Relaxed structures: Fm-3m NaCl(100) on P21/c Bi2O3(10-1)

4 cells of NaCl(100) on 1 of Bi2O3(10-1), with [01-1] along [101]; the film is strained by +2.6% and −4.5% in the plane and +0.5% along its normal. The learned potential PET-MAD placed the film on the substrate, for up to three pairs of terminations. DFT then relaxed up to 6 Å on each side of the interface, with the rest of the substrate held and the rest of the film rigid, and the same atoms of each slab alone.

The interface (28 Bi, 28 Cl, 28 Na and 42 O atoms), relaxed in r2SCAN+rVV10:
126
Lattice="7.495 0 0 0 8.0576 0 0 0 51.84" pbc="T T F"
O 7.407 3.695 6.775
Bi 5.25 4.451 6.894
Bi 0.958 5.331 7.478
O 3.081 4.641 7.693
O 6.172 6.117 7.803
O 5.322 3.447 8.711
O 2.1 1.764 8.861
Bi 7.366 2.294 8.923
O 0.859 4.277 9.319
Bi 2.692 7.829 9.424
O 4.935 0.303 9.565
Bi 3.198 3.637 9.594
Bi 5.94 6.569 10.012
O 0.506 7.623 10.238
O 3.741 5.732 10.496
O 7.144 2.383 11.125
O 2.878 0.344 11.469
Bi 4.772 1.503 11.676
Bi 0.093 4.375 12.094
Bi 0.613 0.349 12.243
O 2.3 3.798 12.201
O 5.903 7.82 12.152
Bi 3.442 5.536 12.673
O 5.35 4.414 12.925
O 1.083 6.437 13.145
O 4.515 1.62 13.896
O 0.249 3.644 14.116
Bi 2.156 2.522 14.368
O 3.281 4.286 14.821
Bi 5.028 7.688 14.79
O 7.239 0.257 14.91
Bi 5.492 3.659 14.94
Bi 0.869 6.55 15.362
O 2.776 7.673 15.615
O 6.005 5.649 15.835
O 1.942 2.409 16.585
O 5.17 0.385 16.805
Bi 7.078 1.507 17.058
Bi 2.455 4.399 17.48
O 0.707 7.8 17.51
Bi 2.918 0.37 17.63
O 4.665 3.772 17.599
Bi 5.79 5.536 18.052
O 0.203 4.414 18.304
O 3.431 6.437 18.524
O 6.863 1.62 19.275
O 2.597 3.644 19.495
Bi 4.504 2.522 19.747
O 5.648 4.263 20.212
Bi 7.353 7.716 20.18
O 2.05 0.232 20.251
Bi 0.353 3.674 20.325
Bi 3.187 6.553 20.739
O 5.058 7.718 20.948
O 0.792 5.675 21.302
O 4.236 2.32 21.919
O 7.444 0.443 22.188
Bi 2.033 1.5 22.421
Bi 4.792 4.421 22.815
O 3.002 7.739 22.839
Bi 5.251 0.22 22.991
O 7.126 3.789 23.102
Bi 0.61 5.766 23.463
O 5.861 6.297 23.528
O 2.606 4.587 23.648
O 1.874 1.908 24.615
O 4.926 3.433 24.717
Bi 6.982 2.654 24.916
Bi 2.722 3.613 25.492
O 0.52 4.235 25.749
Cl 5.992 2.241 28.092
Na 0.34 4.372 28.07
Cl 2.3 6.274 28.209
Na 0.404 0.193 28.33
Na 4.117 0.227 28.318
Cl 5.984 6.341 28.272
Cl 2.237 2.214 28.368
Na 4.194 4.307 28.444
Na 6.034 2.255 31.044
Cl 0.385 4.274 31.018
Na 2.263 6.278 31.044
Cl 0.394 0.241 31.081
Cl 4.145 0.252 31.079
Na 2.253 2.264 31.11
Cl 4.152 4.263 31.114
Na 6.024 6.291 31.068
Na 0.396 0.243 33.867
Na 4.144 0.243 33.867
Cl 2.27 2.258 33.867
Cl 6.018 2.258 33.867
Na 0.396 4.272 33.867
Na 4.144 4.272 33.867
Cl 2.27 6.287 33.867
Cl 6.018 6.287 33.867
Cl 0.396 0.243 36.656
Cl 4.144 0.243 36.656
Na 2.27 2.258 36.656
Na 6.018 2.258 36.656
Cl 0.396 4.272 36.656
Cl 4.144 4.272 36.656
Na 2.27 6.287 36.656
Na 6.018 6.287 36.656
Na 0.396 0.243 39.446
Na 4.144 0.243 39.446
Cl 2.27 2.258 39.446
Cl 6.018 2.258 39.446
Na 0.396 4.272 39.446
Na 4.144 4.272 39.446
Cl 2.27 6.287 39.446
Cl 6.018 6.287 39.446
Cl 0.4 0.242 42.221
Cl 4.148 0.242 42.221
Cl 0.4 4.271 42.221
Cl 4.148 4.271 42.221
Na 2.281 2.261 42.251
Na 6.029 2.261 42.251
Na 2.281 6.29 42.251
Na 6.029 6.29 42.251
Na 0.4 0.241 44.967
Na 4.148 0.241 44.967
Na 0.4 4.27 44.967
Na 4.148 4.27 44.967
Cl 2.273 2.254 45.077
Cl 6.021 2.254 45.077
Cl 2.273 6.283 45.077
Cl 6.021 6.283 45.077

The strained slab of Fm-3m NaCl(100) alone (28 Cl and 28 Na atoms), relaxed in r2SCAN+rVV10:
56
Lattice="7.495 0 0 0 8.0576 0 0 0 30.24" pbc="T T F"
Cl 2.282 2.255 6.703
Cl 6.03 2.253 6.704
Cl 2.282 6.284 6.706
Cl 6.028 6.284 6.705
Na 0.411 0.241 6.819
Na 4.155 0.243 6.811
Na 0.409 4.269 6.814
Na 4.158 4.269 6.822
Na 2.276 2.256 9.518
Na 6.025 2.256 9.517
Na 2.276 6.285 9.516
Na 6.025 6.285 9.518
Cl 0.404 0.243 9.553
Cl 4.15 0.243 9.551
Cl 0.404 4.27 9.55
Cl 4.151 4.271 9.554
Na 0.401 0.245 12.327
Na 4.148 0.245 12.327
Cl 2.275 2.259 12.327
Cl 6.022 2.259 12.327
Na 0.401 4.274 12.327
Na 4.148 4.274 12.327
Cl 2.275 6.288 12.327
Cl 6.022 6.288 12.327
Cl 0.401 0.245 15.117
Cl 4.148 0.245 15.117
Na 2.275 2.259 15.117
Na 6.022 2.259 15.117
Cl 0.401 4.274 15.117
Cl 4.148 4.274 15.117
Na 2.275 6.288 15.117
Na 6.022 6.288 15.117
Na 0.401 0.245 17.906
Na 4.148 0.245 17.906
Cl 2.275 2.259 17.906
Cl 6.022 2.259 17.906
Na 0.401 4.274 17.906
Na 4.148 4.274 17.906
Cl 2.275 6.288 17.906
Cl 6.022 6.288 17.906
Cl 0.405 0.244 20.682
Cl 4.152 0.244 20.682
Na 2.286 2.263 20.712
Na 6.033 2.263 20.712
Cl 0.405 4.273 20.682
Cl 4.152 4.273 20.682
Na 2.286 6.292 20.712
Na 6.033 6.292 20.712
Na 0.405 0.243 23.427
Na 4.152 0.243 23.427
Na 0.405 4.271 23.427
Na 4.152 4.271 23.427
Cl 2.278 2.256 23.537
Cl 6.025 2.256 23.537
Cl 2.278 6.284 23.537
Cl 6.025 6.284 23.537
